Relaxed surfaces of Pt2Si (P-62m)

Miller indices refer to the conventional cell with roughly a = 6.5 Å, c = 3.6 Å. A slab's termination, or an adsorbate's site, needn't be the most stable one. Unless it was free, the lattice is the bulk crystal's, which may come from another functional.

A (11-21) slab with H added as an adsorbate (1 H, 24 Pt and 12 Si atoms), relaxed in RPBE with the first 18 atoms held:
37
Lattice="7.5052 0 0 -1.081 7.4269 0 0 0 22.7612" pbc="T T F"
Si 5.709 3.681 6.142
Si 2.82 6.18 6.142
Pt 3.985 1.141 6.222
Pt 0.555 4.107 6.222
Pt 5.271 6.094 6.298
Pt 6.791 1.528 6.508
Pt 0.534 6.94 6.508
Si 1.738 2.009 6.859
Pt 3.414 3.947 6.88
Si 5.534 0.613 8.3
Si -0.19 5.564 8.3
Pt 5.745 3.333 8.59
Pt 2.471 6.165 8.59
Pt 0.69 0.797 8.941
Pt 3.464 1.603 8.976
Pt 1.087 3.658 8.976
Pt 5.245 6.063 9.39
Si 3.562 4.118 9.521
Pt 5.64 0.983 10.822
Pt 0.166 5.61 10.816
Si -0.067 2.88 10.88
Si 3.166 0.62 11.168
Pt 2.516 3.049 11.394
Pt 5.313 3.804 11.511
Pt 3.014 5.842 11.451
Pt 0.84 0.813 11.754
Si 5.528 6.345 11.983
Pt -0.019 3.19 13.373
Si 1.863 5.02 13.463
Pt 3.272 0.155 13.572
Si 5.008 2.784 13.714
Pt 6.067 0.64 13.832
Pt -0.305 6.049 13.818
Pt 4.398 5.182 13.935
Si 1.037 1.062 14.221
Pt 2.685 2.879 14.241
H 4.524 5.317 15.507

A (11-21) slab with H added as an adsorbate (1 H, 24 Pt and 12 Si atoms), relaxed in RPBE with the first 18 atoms held:
37
Lattice="7.5052 0 0 -1.081 7.4269 0 0 0 22.7612" pbc="T T F"
Si 5.709 3.681 6.142
Si 2.82 6.18 6.142
Pt 3.985 1.141 6.222
Pt 0.555 4.107 6.222
Pt 5.271 6.094 6.298
Pt 6.791 1.528 6.508
Pt 0.534 6.94 6.508
Si 1.738 2.009 6.859
Pt 3.414 3.947 6.88
Si 5.534 0.613 8.3
Si -0.19 5.564 8.3
Pt 5.745 3.333 8.59
Pt 2.471 6.165 8.59
Pt 0.69 0.797 8.941
Pt 3.464 1.603 8.976
Pt 1.087 3.658 8.976
Pt 5.245 6.063 9.39
Si 3.562 4.118 9.521
Pt 5.631 0.939 10.85
Si -0.108 2.805 10.837
Pt 0.099 5.441 10.99
Si 3.186 0.652 11.197
Pt 2.486 3.018 11.37
Pt 2.931 5.837 11.434
Pt 5.265 3.759 11.475
Pt 0.845 0.748 11.743
Si 5.497 6.319 11.983
Pt -0.032 3.245 13.327
Si 1.78 5.083 13.486
Pt 3.204 0.166 13.599
Si 4.968 2.871 13.724
Pt 5.997 0.748 13.827
Pt 4.367 5.312 13.884
Pt -0.39 6.142 13.978
Si 0.994 1.152 14.198
Pt 2.655 2.955 14.218
H 5.742 5.527 14.967

A (11-21) slab with H added as an adsorbate (1 H, 24 Pt and 12 Si atoms), relaxed in RPBE with the first 18 atoms held:
37
Lattice="7.5052 0 0 -1.081 7.4269 0 0 0 22.7612" pbc="T T F"
Si 0.935 1.081 6.023
Pt 2.531 2.926 6.046
Pt 6.019 0.549 6.385
Pt 4.397 5.084 6.412
Pt -0.324 6.035 6.385
Si 4.825 2.599 6.666
Si 1.877 5.149 6.666
Pt 3.154 0.313 6.98
Pt -0.145 3.166 6.98
Si 5.343 6.177 8.3
Pt 0.602 0.695 8.431
Pt 5.245 3.662 8.845
Pt 2.869 5.718 8.845
Pt 2.471 2.856 8.879
Pt 5.333 0.797 9.231
Pt 0.021 5.392 9.231
Si 2.672 0.196 9.521
Si -0.19 2.672 9.521
Si 3.483 4.071 10.745
Pt 5.172 6.063 10.919
Pt 3.499 1.5 11.35
Pt 1.095 3.456 11.306
Pt 0.81 0.589 11.449
Pt 2.271 6.069 11.637
Si 5.832 0.898 11.65
Pt 5.646 3.358 11.663
Si -0.215 5.456 11.965
Pt 3.129 3.934 13.382
Si 1.505 1.813 13.505
Pt 6.585 1.053 13.876
Pt 0.109 3.764 13.918
Pt 0.555 6.607 13.945
Si 3.032 6.344 13.975
Pt 5.325 5.642 14.121
Pt 3.712 1.245 14.239
Si 5.288 3.13 14.178
H -0.779 6.27 15.061

A (11-21) slab (24 Pt and 12 Si atoms), relaxed in RPBE with the first 18 atoms held:
36
Lattice="7.5052 0 0 -1.081 7.4269 0 0 0 22.7612" pbc="T T F"
Si 0.935 1.081 6.023
Pt 2.531 2.926 6.046
Pt 6.019 0.549 6.385
Pt 4.397 5.084 6.412
Pt -0.324 6.035 6.385
Si 4.825 2.599 6.666
Si 1.877 5.149 6.666
Pt 3.154 0.313 6.98
Pt -0.145 3.166 6.98
Si 5.343 6.177 8.3
Pt 0.602 0.695 8.431
Pt 5.245 3.662 8.845
Pt 2.869 5.718 8.845
Pt 2.471 2.856 8.879
Pt 5.333 0.797 9.231
Pt 0.021 5.392 9.231
Si 2.672 0.196 9.521
Si -0.19 2.672 9.521
Si 3.478 4.058 10.748
Pt 5.182 6.06 10.913
Pt 3.524 1.486 11.344
Pt 1.073 3.459 11.317
Pt 0.836 0.591 11.431
Pt 5.653 3.336 11.65
Pt 2.26 6.046 11.613
Si 5.866 0.892 11.665
Si -0.252 5.446 12.061
Pt 3.141 3.924 13.385
Si 1.554 1.839 13.509
Pt 6.679 1.043 13.883
Pt 5.375 5.686 13.937
Si 3.069 6.36 13.903
Pt 0.595 6.694 13.924
Pt 0.15 3.824 13.972
Pt 3.791 1.264 14.224
Si 5.351 3.164 14.164
